Relaxed structures: amorphous SiO2/HfO2 with an oxide layer of 50% B and 50% Ge

Each slab has the added oxide between SiO2 below and HfO2 above. Learned potentials melted, quenched and relaxed it. DFT then relaxed only its middle, for up to 12 steps.

A slab (B4Ge4Hf24O110Si24), relaxed in r2SCAN:
166
Lattice="10.5 0 0 0 10.5 0 0 0 29" pbc="T T F"
O 7.008 1.477 5.351
O 7.602 4.289 5.384
O 7.91 9.407 5.436
O 3.692 1.853 5.551
O 8.846 6.849 5.609
O 3.615 4.779 5.652
O 2.352 7.379 5.727
O 5.194 10.15 5.755
O 0.074 8.82 5.96
Si 6.789 10.482 5.995
Si 7.038 2.917 6.121
O 2.514 9.981 6.053
Si 9.007 8.393 6.162
Si 3.836 0.393 6.305
Si 3.943 3.288 6.306
Si 7.943 5.652 6.256
Si 1.629 8.667 6.448
Si 2.973 6.073 6.474
O 6.534 6.389 6.569
O 5.534 3.272 6.662
O 1.665 5.462 7.225
O 8.116 2.613 7.287
O 2.869 3.189 7.535
O 4.109 6.675 7.48
O 8.678 5.124 7.62
O 6.96 10.434 7.616
O 0.127 3.354 7.839
O 8.649 8.45 7.761
O 3.984 0.674 7.911
Si 5.672 6.67 7.9
Si 1.584 4.051 8.004
Si 9.042 3.619 8.135
O 1.655 8.47 8.074
Si 7.398 9.168 8.536
O 6.181 8.06 8.596
O 5.913 5.393 8.868
Si 3.904 0.723 9.514
O 1.65 4.233 9.623
Si 1.234 8.079 9.608
O 9.14 3.477 9.726
O 4.338 2.186 10.024
O 0.725 6.579 9.995
O 7.977 9.67 9.956
O 0.113 9.149 10.134
O 4.816 10.064 10.249
O 2.52 0.313 10.309
O 6.877 2.681 10.339
Si 5.996 5.515 10.482
O 2.613 8.064 10.471
Si 1.172 5.22 10.806
O 7.536 5.21 10.848
Si 8.048 3.656 10.864
Si 9.271 9.578 10.934
Si 5.416 2.796 11.018
O 5.548 6.974 10.985
O 5.074 4.385 11.169
Ge 3.374 9.45 11.172
O 9.436 0.489 11.773
O 10.453 4.901 11.836
O 2.41 5.137 11.841
O 8.971 8.363 11.969
B 5.609 7.767 12.069
O 8.513 3.429 12.396
O 4.542 8.601 12.374
O 5.67 2.166 12.48
O 2.362 9.431 12.827
Si 9.39 4.66 13.036
O 6.611 7.795 12.976
Si 8.206 7.609 13.148
Si 3.048 4.823 13.287
O 8.601 6.067 13.26
Si 9.819 0.734 13.355
B 1.156 9.131 13.447
O 3.808 3.419 13.531
O 4.003 6.118 13.462
O 0.073 9.827 13.668
O 0.494 1.78 13.829
Si 5.304 2.883 13.897
Hf 3.372 7.846 14.009
O 1.254 7.873 14.043
O 8.542 0.905 14.317
O 9.784 4.248 14.53
O 1.972 4.769 14.496
O 6.167 4.028 14.597
O 8.553 8.29 14.601
O 5.346 1.615 14.932
B 1.27 1.691 14.973
O 2.386 0.93 15.064
O 4.374 8.926 15.327
B 1.1 7.652 15.584
Hf 4.137 0.369 15.796
O 0.029 6.581 15.787
O 2.429 7.07 15.752
Hf 0.65 4.54 15.91
O 5.005 6.245 15.885
Ge 8.901 7.257 15.953
Hf 7.697 0.96 16.109
O 0.885 2.457 16.109
O 7.367 6.459 16.177
O 0.773 8.816 16.243
O 6.395 9.978 16.463
Hf 6.369 4.539 16.586
O 7.217 2.711 16.73
Ge 3.526 6.042 16.832
Hf 5.836 8.015 16.764
O 9.352 0.655 17.265
O 2.148 5.134 17.497
O 8.956 8.077 17.491
O 3.875 0.778 17.624
O 9.94 4.147 17.608
O 4.558 4.479 17.591
O 4.014 7.569 17.714
Hf 0.038 9.372 18.027
Hf 0.052 2.152 18.104
O 7.318 4.882 18.394
O 6.443 7.96 18.616
O 1.111 0.452 18.662
O 1.236 8.052 18.865
O 1.785 2.809 18.964
Ge 8.823 4.414 19.073
Hf 3.248 4.183 19.207
Hf 2.981 0.971 19.352
Hf 8.17 7.692 19.423
Hf 3.027 7.865 19.453
O 9.366 2.814 19.664
O 9.301 9.274 19.728
O 4.184 2.544 19.848
O 9.306 5.987 19.785
O 3.811 9.633 19.849
O 3.766 6.018 19.879
O 2.809 0.799 21.507
O 8.059 0.782 21.507
O 2.81 4.293 21.5
O 8.059 4.283 21.501
O 2.809 7.801 21.504
O 8.059 7.785 21.505
O 0.088 0.792 21.703
O 5.338 0.79 21.7
O 0.088 4.29 21.702
O 5.338 4.29 21.696
O 0.086 7.795 21.704
O 5.338 7.793 21.698
Hf 4.223 2.54 21.986
Hf 9.474 2.539 21.988
Hf 4.226 6.042 21.982
Hf 9.476 6.039 21.987
Hf 4.222 9.542 21.989
Hf 9.472 9.542 21.991
Hf 1.559 0.795 23.094
Hf 6.808 0.785 23.091
Hf 1.564 4.292 23.089
Hf 6.811 4.285 23.086
Hf 1.561 7.795 23.091
Hf 6.809 7.785 23.089
O 0.413 2.544 23.519
O 2.857 2.548 23.462
O 5.662 2.538 23.514
O 8.103 2.533 23.459
O 0.419 6.044 23.514
O 2.859 6.045 23.455
O 5.666 6.038 23.51
O 8.108 6.029 23.46
O 0.412 9.547 23.52
O 2.854 9.546 23.464
O 5.661 9.538 23.517
O 8.103 9.53 23.465

A slab (B4Ge4Hf24O110Si24), relaxed in r2SCAN:
166
Lattice="10.5 0 0 0 10.5 0 0 0 29" pbc="T T F"
O 9.705 2.914 5.34
O 0.666 5.363 5.258
O 2.442 7.147 5.628
O 4.953 0.424 5.699
O 10.183 0.298 5.767
O 7.594 1.298 5.778
O 0.193 8.203 5.865
O 2.316 9.972 5.865
Si 9.18 1.547 6.117
Si 10.303 4.247 6.074
O 4.221 5.457 6.107
Si 0.956 6.766 6.082
O 5.508 2.968 6.234
O 4.506 8.368 6.327
Si 0.749 9.684 6.33
Si 6.073 1.426 6.381
O 6.653 5.391 6.372
Si 3.874 9.891 6.402
O 9.153 5.271 6.533
Si 3.725 6.947 6.564
Si 5.353 4.503 6.751
O 0.578 3.699 7.395
Si 7.882 5.614 7.377
O 9.308 1.839 7.715
O 0.909 6.389 7.681
O 6.154 0.969 7.947
O 7.91 7.113 8.028
O 0.769 9.697 7.964
O 3.804 10.355 7.966
O 3.369 6.848 8.16
O 5.13 4.514 8.372
Si 10.492 2.656 8.491
O 7.689 4.542 8.598
Si 4.909 0.551 8.916
O 1.204 1.643 8.869
Si 2.011 6.292 8.867
Si 1.111 0.067 9.342
Si 6.317 4.569 9.462
O 4.27 1.875 9.603
O 2.115 4.831 9.566
Si 7.568 7.062 9.623
O 9.857 3.386 9.768
O 6.375 6.051 10.111
O 1.472 7.253 10.064
O 6.97 8.446 10.124
O 5.532 10.388 10.215
O 2.378 10.161 10.34
O 10.339 10.484 10.345
O 8.934 6.674 10.371
O 6.197 3.408 10.536
Si 4.812 2.642 10.928
Si 5.706 8.996 10.943
Si 2.302 4.426 11.148
O 4.215 8.419 11.105
O 3.68 3.689 11.31
Si 9.928 3.369 11.384
O 1.011 3.61 11.709
Si 1.471 7.016 11.676
Si 2.975 9.385 11.677
Si 10.007 0.403 11.882
O 9.416 1.93 11.911
Si 9.115 6.209 11.909
O 9.006 4.589 11.992
O 2.47 5.795 12.002
O 5.166 1.806 12.24
O 1.879 8.399 12.32
O 8.909 9.759 12.279
O 0.076 6.634 12.363
O 6.311 9.1 12.472
O 8.105 7.165 12.788
O 0.743 0.363 12.89
Si 7.877 8.763 12.951
O 3.512 10.135 13.011
B 4.565 1.731 13.479
O 3.324 2.257 13.743
O 5.152 4.79 14.166
Hf 2.01 0.941 14.319
O 5.216 1.018 14.431
Hf 5.264 9.558 14.435
O 7.61 9.226 14.476
O 4.591 7.623 14.589
O 8.033 1 14.989
O 6.874 3.338 15.02
B 6.038 4.365 15.135
Ge 4.44 6.054 15.215
B 8.383 10.199 15.227
O 0.766 2.186 15.251
O 2.579 10.422 15.923
O 9.377 9.767 15.984
Ge 7.745 2.29 16.178
O 3.086 5.695 16.195
O 5.842 9.611 16.223
B 10.494 2.221 16.341
O 5.879 5.256 16.256
O 9.353 3.089 16.444
O 0.158 1.316 17.385
O 7.741 0.91 17.585
O 7.025 3.178 17.643
O 4.403 0.968 17.745
O 0.719 6.203 17.721
Ge 2.679 10.239 17.672
O 0.888 3.667 17.853
Hf 2.48 4.89 17.927
O 3.98 8.998 17.945
O 1.02 9.268 17.942
O 4.373 3.953 18.01
O 7.793 5.62 18.026
O 7.79 8.818 18.008
Hf 9.528 10.075 17.991
Ge 6.098 4.733 18.124
Hf 5.961 10.099 18.083
Hf 9.695 4.948 18.16
O 5.68 6.333 18.907
O 2.348 0.966 18.999
Hf 4.28 2.276 19.25
Hf 0.722 2.184 19.282
O 2.69 6.291 19.284
Hf 7.746 7.349 19.298
Hf 0.837 7.631 19.274
Hf 7.712 2.138 19.369
Hf 4.173 7.655 19.423
O 9.474 1.001 19.557
O 6.043 1.077 19.637
O 9.583 6.345 19.592
O 9.457 3.573 19.665
O 9.609 8.792 19.715
O 2.51 3.441 19.766
O 6.129 3.697 19.786
O 5.97 8.753 19.778
O 2.481 8.727 19.94
O 0.769 7.644 21.438
O 4.263 7.642 21.448
O 7.762 7.644 21.441
O 0.76 2.393 21.456
O 4.263 2.391 21.451
O 7.762 2.395 21.45
O 0.769 4.918 21.64
O 4.266 4.918 21.641
O 7.766 4.922 21.639
O 0.767 10.173 21.634
O 4.268 10.169 21.647
O 7.765 10.172 21.642
Hf 2.517 3.803 21.934
Hf 6.016 3.804 21.93
Hf 9.515 3.807 21.935
Hf 2.515 9.055 21.926
Hf 6.016 9.056 21.932
Hf 9.516 9.059 21.92
Hf 0.765 1.138 23.036
Hf 4.267 1.141 23.036
Hf 7.766 1.143 23.034
Hf 0.769 6.395 23.024
Hf 4.267 6.389 23.031
Hf 7.767 6.394 23.027
O 2.515 2.435 23.41
O 6.014 2.436 23.405
O 9.509 2.439 23.412
O 2.51 7.687 23.401
O 6.019 7.684 23.404
O 9.517 7.69 23.391
O 2.518 5.245 23.456
O 6.017 5.243 23.455
O 9.518 5.249 23.454
O 2.512 10.493 23.455
O 6.019 10.493 23.462
O 9.518 10.495 23.452

A slab (B4Ge4Hf24O110Si24), relaxed in r2SCAN:
166
Lattice="10.5 0 0 0 10.5 0 0 0 29" pbc="T T F"
O 6.724 8.22 5.129
O 9.567 7.525 5.15
O 1.742 6.793 5.606
O 4.538 7.1 5.65
Si 8.147 7.855 5.918
Si 0.199 6.823 6.128
Si 5.357 8.448 6.067
O 7.968 3.675 6.299
O 10.166 5.298 6.378
Si 3.17 6.574 6.378
O 4.016 9.436 6.409
O 6.979 1.038 6.591
O 5.403 3.307 6.579
O 3.407 5.007 6.63
O 8.493 9.266 6.7
O 7.877 6.436 6.763
Si 6.842 2.643 6.927
Si 8.683 5.002 6.984
O 6.141 8.973 7.424
Si 7.304 10.127 7.412
Si 4.506 4.257 7.545
O 0.11 7.643 7.53
O 3.148 7.397 7.783
Si 3.329 9.028 7.858
O 1.824 9.548 8.107
O 6.963 2.756 8.537
O 5.345 5.358 8.459
O 3.683 3.305 8.557
O 8.854 4.557 8.557
Si 0.592 8.653 8.694
O 7.638 0.006 8.938
O 9.391 1.949 9.184
O 4.172 9.455 9.173
O 10.077 9.801 9.177
Si 8.332 3.213 9.282
Si 9.049 0.427 9.619
Si 4.915 5.871 9.995
O 0.795 7.717 10.034
Si 3.7 3.2 10.191
O 3.909 7.148 10.206
O 2.131 3.019 10.488
Si 4.094 8.725 10.629
O 4.143 4.659 10.713
O 8.019 3.692 10.775
O 9.78 5.705 10.977
O 6.174 6.236 10.957
O 4.635 2.157 11.077
O 9.065 0.38 11.231
Si 10.444 7.13 11.301
O 2.898 9.461 11.442
O 10.294 3.158 11.647
O 5.438 8.682 11.563
Si 9.188 4.359 11.691
O 9.291 8.235 11.7
Si 1.328 2.809 11.866
Si 5.822 7.225 12.215
O 1.754 1.317 12.307
Si 9.554 9.751 12.266
Si 5.209 2.141 12.629
O 0.885 6.903 12.621
Si 2.115 10.271 12.623
O 0.602 9.679 12.704
O 6.52 2.976 12.969
O 1.787 3.823 13.043
O 4.488 6.741 13.049
O 5.492 0.594 13.149
O 8.675 4.685 13.156
O 7.047 7.223 13.245
O 4.056 2.699 13.599
O 8.609 9.998 13.56
O 2.955 10.13 13.988
Si 2.851 3.54 14.218
Ge 0.795 7.065 14.342
B 5.425 0.048 14.37
Hf 7.742 3.477 14.449
O 9.355 2.389 14.537
Si 3.807 6.487 14.481
Hf 7.89 8.473 14.456
O 3.384 4.969 14.721
O 2.489 7.428 14.751
O 6.047 9.394 14.782
O 9.968 8.085 14.97
O 0.392 5.596 15.188
O 0.799 0.168 15.443
O 2.158 2.69 15.405
O 4.841 0.702 15.533
O 4.994 6.813 15.6
Hf 0.264 2.109 15.776
O 6.675 2.237 15.8
O 8.058 5.007 15.844
Hf 2.777 10.241 16.022
B 5.947 1.273 16.3
Ge 9.647 5.305 16.409
O 7.996 8.908 16.468
Hf 10.03 9.582 16.639
B 5.401 6.089 16.692
O 10.462 3.804 16.978
O 4.941 4.856 16.977
O 1.327 8.821 17.066
O 3.925 8.917 17.159
Hf 5.92 8.924 17.177
O 9.834 1.092 17.253
O 6.216 0.538 17.47
O 6.265 6.767 17.513
O 2.657 0.926 17.567
O 2.502 6.109 17.93
O 10.044 6.231 17.856
Hf 1.307 4.47 18.394
Hf 2.29 7.896 18.511
Ge 4.675 4.316 18.612
O 9.756 9.638 18.643
O 3.116 3.566 18.834
O 5.668 2.971 18.922
O 6.067 8.699 19.087
O 0.898 2.622 19.206
Hf 9.916 1.28 19.349
O 8.239 2.257 19.444
Hf 6.475 1.331 19.472
Hf 2.746 1.462 19.468
B 8.761 9.258 19.453
Hf 6.646 6.853 19.602
O 0.767 7.753 19.638
Ge 9.887 6.595 19.736
O 8.501 7.946 19.673
O 4.986 5.568 19.805
O 1.258 0.231 20.017
O 4.55 0.543 19.966
O 0.666 5.264 20.029
O 8.262 5.612 19.955
O 8.077 10.311 20.02
O 2.88 1.411 21.659
O 6.392 1.412 21.656
O 9.885 1.418 21.656
O 2.889 6.66 21.651
O 6.384 6.663 21.653
O 9.884 6.665 21.65
O 2.886 4.131 21.847
O 6.385 4.133 21.843
O 2.883 9.383 21.848
O 9.884 9.388 21.847
O 9.885 4.138 21.851
O 6.384 9.385 21.852
Hf 1.134 0.003 22.14
Hf 8.134 0.003 22.14
Hf 1.136 5.249 22.134
Hf 4.635 5.249 22.134
Hf 8.134 5.252 22.133
Hf 4.634 10.497 22.139
Hf 2.884 2.664 23.241
Hf 6.386 2.665 23.238
Hf 9.885 2.665 23.242
Hf 2.883 7.911 23.237
Hf 6.383 7.912 23.239
Hf 9.883 7.915 23.235
O 1.132 1.369 23.616
O 4.637 1.368 23.608
O 8.139 1.37 23.616
O 1.137 6.619 23.605
O 4.635 6.616 23.609
O 8.133 6.62 23.608
O 1.136 3.812 23.665
O 4.635 3.81 23.664
O 8.132 3.813 23.662
O 1.132 9.06 23.664
O 4.631 9.059 23.667
O 8.134 9.061 23.665

A slab (B4Ge4Hf24O110Si24), relaxed in r2SCAN:
166
Lattice="10.5 0 0 0 10.5 0 0 0 29" pbc="T T F"
O 8.241 4.316 5.209
O 5.349 4.508 5.342
O 0.232 5.026 5.328
O 10.277 2.437 5.731
O 2.716 5.594 5.742
O 0.695 7.567 5.799
Si 9.689 3.949 5.915
Si 6.854 4.629 6.024
O 0.072 10.287 5.977
Si 1.188 6.043 6.146
O 8.18 1.117 6.171
O 2.595 9.152 6.158
Si 3.985 4.705 6.267
O 5.634 1.477 6.391
Si 9.772 1.103 6.529
O 3.477 3.138 6.506
O 6.851 6.189 6.534
Si 0.996 9.025 6.465
O 5.046 8.304 6.97
Si 7.044 1.832 7.086
Si 4.295 1.884 7.203
O 6.988 3.467 7.175
Si 3.743 9.258 7.307
O 3.729 0.395 7.52
O 9.613 4.097 7.542
O 4.532 5.652 7.518
Si 5.669 6.847 7.473
O 0.929 5.877 7.757
O 0.747 9.041 8.076
O 9.845 1.242 8.18
O 7.288 1.22 8.582
O 4.702 2.615 8.588
Si 10.188 5.199 8.58
O 3.22 8.6 8.7
O 8.946 6.193 8.865
O 6.398 7.083 8.898
Si 1.726 8.744 9.288
Si 8.727 1.225 9.38
O 2.656 3.97 9.686
Si 7.666 6.547 9.754
Si 4.105 3.288 9.945
O 0.185 4.581 9.987
O 1.235 7.404 10.029
O 1.655 10.012 10.271
O 8.838 2.518 10.37
O 5.041 4.486 10.446
O 8.9 10.458 10.402
O 7.43 5.217 10.619
Si 1.529 4.277 10.821
O 7.977 7.663 10.867
O 3.97 2.326 11.26
Si 6.245 4.58 11.492
Si 1.224 7.094 11.617
O 1.512 2.955 11.784
O 1.828 5.594 11.775
Si 8.392 2.727 11.935
Si 1.636 9.917 11.88
O 6.821 3.158 11.987
Si 9.117 10.438 12.035
O 10.22 7.144 12.173
Si 8.688 7.625 12.309
O 2.033 8.37 12.26
O 2.683 0.484 12.431
Si 2.793 2.099 12.364
O 0.19 10.364 12.393
O 8.475 1.271 12.65
O 9.267 3.775 12.801
O 5.82 5.508 12.755
O 8.498 9.15 12.79
O 8.121 6.597 13.422
O 2.981 2.55 13.917
Si 6.728 5.957 14.027
O 1.297 7.412 14.605
Hf 9.136 4.294 14.718
O 3.546 8.298 14.731
O 4.947 10.175 14.696
B 3.66 9.681 14.787
O 7.242 4.665 14.861
B 2.607 7.276 14.935
O 6.031 7.037 14.959
O 2.592 10.434 15.069
Ge 2.801 1.669 15.44
O 3.108 6.246 15.636
O 9.507 2.75 15.717
B 5.695 10.119 15.834
O 6.825 0.361 15.966
O 9.932 5.736 15.997
Ge 0.217 7.298 15.957
O 9.913 8.787 16.171
O 4.261 1.901 16.362
Hf 4.709 7.18 16.396
O 1.484 1.988 16.495
O 5.228 9.253 16.846
B 7.651 0.371 17.046
Hf 10.276 2.315 17.505
O 5.398 5.773 17.521
O 8.064 1.468 17.742
O 0.829 7.228 17.704
O 7.957 9.727 17.767
O 0.822 4.062 17.956
O 8.833 3.956 18.134
O 3.57 7.866 18.097
Hf 9.89 8.959 18.19
O 3.201 0.169 18.269
O 0.076 0.341 18.254
Hf 4.359 1.974 18.31
O 3.502 3.891 18.297
O 8.714 7.179 18.251
Hf 10.04 5.566 18.404
Ge 4.523 9.377 18.694
Ge 4.869 4.946 18.95
O 5.631 0.486 19.032
O 5.82 3.301 18.98
O 5.965 8.517 19.365
Hf 7.558 0.302 19.578
Hf 1.968 3.849 19.645
Hf 2.22 7.399 19.582
Hf 1.741 0.388 19.687
O 0.809 2.201 19.666
Hf 7.63 3.835 19.685
Hf 7.381 7.266 19.738
O 0.918 8.936 19.689
O 1.009 5.727 19.846
O 6.298 5.542 19.913
O 3.294 2.046 20.119
O 3.592 5.639 20.087
O 8.637 9.104 20.126
O 8.41 2.033 20.215
O 8.803 5.527 20.18
O 3.462 9.116 20.219
O 2.254 0.328 21.807
O 7.504 0.33 21.809
O 2.256 3.834 21.808
O 7.505 3.828 21.809
O 2.255 7.329 21.808
O 7.504 7.332 21.808
O 4.784 0.33 22.005
O 10.031 0.328 22.005
O 4.783 3.829 22.006
O 10.035 3.829 22.004
O 4.783 7.331 22.003
O 10.033 7.325 22.005
Hf 3.672 2.079 22.289
Hf 8.92 2.079 22.291
Hf 3.67 5.58 22.291
Hf 8.92 5.577 22.291
Hf 3.67 9.081 22.29
Hf 8.919 9.076 22.29
Hf 1.006 0.327 23.392
Hf 6.258 0.329 23.395
Hf 1.008 3.829 23.394
Hf 6.257 3.829 23.395
Hf 1.007 7.326 23.394
Hf 6.256 7.33 23.393
O 2.304 2.081 23.76
O 5.112 2.079 23.82
O 7.554 2.082 23.766
O 10.362 2.079 23.817
O 2.303 5.582 23.767
O 5.11 5.581 23.818
O 7.551 5.58 23.763
O 10.36 5.577 23.821
O 2.304 9.079 23.765
O 5.112 9.082 23.817
O 7.555 9.079 23.767
O 10.363 9.077 23.815

A slab (B4Ge4Hf24O110Si24), relaxed in r2SCAN:
166
Lattice="10.5 0 0 0 10.5 0 0 0 29" pbc="T T F"
O 6.974 1.133 5.274
O 1.548 0.157 5.498
O 4.211 0.313 5.454
O 9.504 0.503 5.464
O 8.792 3.213 5.463
Si 8.408 1.641 5.862
O 10.424 8.464 5.991
Si 5.689 0.572 6.124
O 9.564 5.928 6.112
Si 2.854 0.858 6.17
O 3.076 2.492 6.245
Si 0.152 10.073 6.157
Si 8.686 4.574 6.409
O 7.142 5.053 6.39
O 6.045 9.573 6.619
Si 9.586 7.378 6.889
O 4.683 4.481 7.007
O 8.088 7.968 6.988
O 5.433 1.809 7.161
Si 4.251 2.934 7.306
O 8.391 1.663 7.497
Si 5.97 5.375 7.454
O 5.741 6.997 7.533
Si 6.633 8.383 7.531
O 2.651 0.529 7.78
O 0.504 2.255 7.835
O 0.215 10.229 7.793
O 9.149 4.119 7.902
Si 9.465 2.589 8.299
Si 1.196 0.878 8.414
O 10.138 7.206 8.422
O 3.826 2.789 8.846
O 6.43 4.784 8.89
O 6.766 9.087 8.973
O 1.212 1.067 10.027
O 9.648 2.595 9.954
Si 9.922 7.588 9.98
O 1.647 3.694 10.053
Si 3.228 3.412 10.177
O 5.375 0.359 10.43
Si 5.813 4.68 10.408
O 8.431 7.135 10.449
O 10.104 9.179 10.358
Si 6.56 9.762 10.412
O 4.178 4.671 10.493
Si 0.656 2.515 10.636
O 7.925 0.028 10.797
O 0.541 6.816 10.861
O 6.122 6.073 11.079
O 3.461 2.218 11.228
O 6.397 3.421 11.274
Si 7.196 7.141 11.524
O 6.383 8.558 11.493
Si 9.238 9.928 11.513
Si 4.401 0.966 11.578
O 3.452 10.218 11.926
O 0.903 2.739 12.219
O 9.787 0.622 12.448
Si 1.125 6.927 12.359
O 2.173 5.72 12.556
O 1.67 8.444 12.648
O 8.904 8.824 12.632
O 5.25 1.558 12.824
Si 6.375 2.737 12.771
O 7.674 6.577 12.985
O 7.696 1.933 13.146
Si 2.512 9.74 13.12
O 4.223 6.642 13.201
B 3.315 5.604 13.279
O 10.498 6.632 13.488
Ge 8.998 7.454 13.679
O 1.681 0.461 13.755
Si 8.946 1.181 13.78
Ge 1.044 2.097 13.836
O 6.186 3.904 13.877
O 3.534 4.51 14.061
O 3.504 9.252 14.336
O 9.921 2.3 14.405
Ge 4.431 7.674 14.559
O 6.051 8.117 14.822
O 8.749 0.116 14.968
Ge 4.986 4.302 15.065
O 1.757 2.799 15.262
O 8.81 7.902 15.328
O 3.306 7.412 15.892
O 4.098 0.743 16.021
O 5.242 5.762 16.012
O 4.905 3.023 16.229
O 8.08 5.594 16.428
Hf 7.03 7.268 16.351
Hf 3.107 9.531 16.488
Hf 9.375 9.536 16.54
B 4.724 1.732 16.642
O 0.816 4.937 16.615
O 1.096 10.161 16.588
Si 1.131 3.383 16.657
O 7.56 8.969 17.418
O 10.375 2.585 17.475
O 4.779 8.768 17.504
B 8.171 4.927 17.582
O 2.284 2.838 17.749
O 10.108 7.896 17.701
Hf 4.177 6.711 17.76
O 5.275 1.513 17.962
O 7.289 3.961 17.986
O 2.42 8.089 18.026
Hf 0.706 6.197 18.223
O 6.214 6.816 18.177
O 9.586 0.016 18.32
Hf 1.004 0.895 18.289
O 2.672 5.567 18.345
O 3.08 0.354 18.385
O 9.239 5.152 18.472
B 4.372 0.869 18.985
Hf 6.219 8.583 19.189
Hf 6.09 3.117 19.283
O 4.704 4.506 19.274
Hf 9.716 3.362 19.424
Hf 2.756 3.845 19.464
Hf 9.857 8.795 19.518
O 0.838 4.633 19.628
Hf 2.978 9.114 19.619
O 1.1 9.951 19.735
O 4.876 10.215 19.674
O 4.194 2.026 19.898
O 0.828 2.132 19.939
O 4.403 7.561 19.862
O 8.003 7.967 19.936
O 7.955 2.375 19.965
O 0.748 7.347 19.981
O 2.668 3.397 21.585
O 6.18 3.395 21.588
O 9.676 3.397 21.588
O 2.672 8.644 21.58
O 6.18 8.644 21.582
O 9.675 8.645 21.581
O 2.671 0.868 21.78
O 6.176 0.867 21.777
O 9.673 0.868 21.783
O 2.674 6.117 21.781
O 6.173 6.115 21.777
O 9.672 6.116 21.781
Hf 0.922 1.984 22.072
Hf 4.423 1.981 22.064
Hf 7.925 1.985 22.07
Hf 0.922 7.231 22.062
Hf 4.424 7.231 22.065
Hf 7.923 7.233 22.063
Hf 2.672 4.645 23.172
Hf 6.173 4.647 23.171
Hf 9.672 4.646 23.174
Hf 2.672 9.892 23.167
Hf 6.175 9.896 23.167
Hf 9.673 9.893 23.168
O 0.925 3.349 23.548
O 4.42 3.35 23.536
O 7.928 3.35 23.546
O 0.925 8.596 23.537
O 4.424 8.599 23.536
O 7.926 8.599 23.538
O 0.922 0.539 23.598
O 4.424 0.54 23.59
O 7.922 0.542 23.597
O 0.921 5.792 23.595
O 4.424 5.793 23.598
O 7.919 5.794 23.595
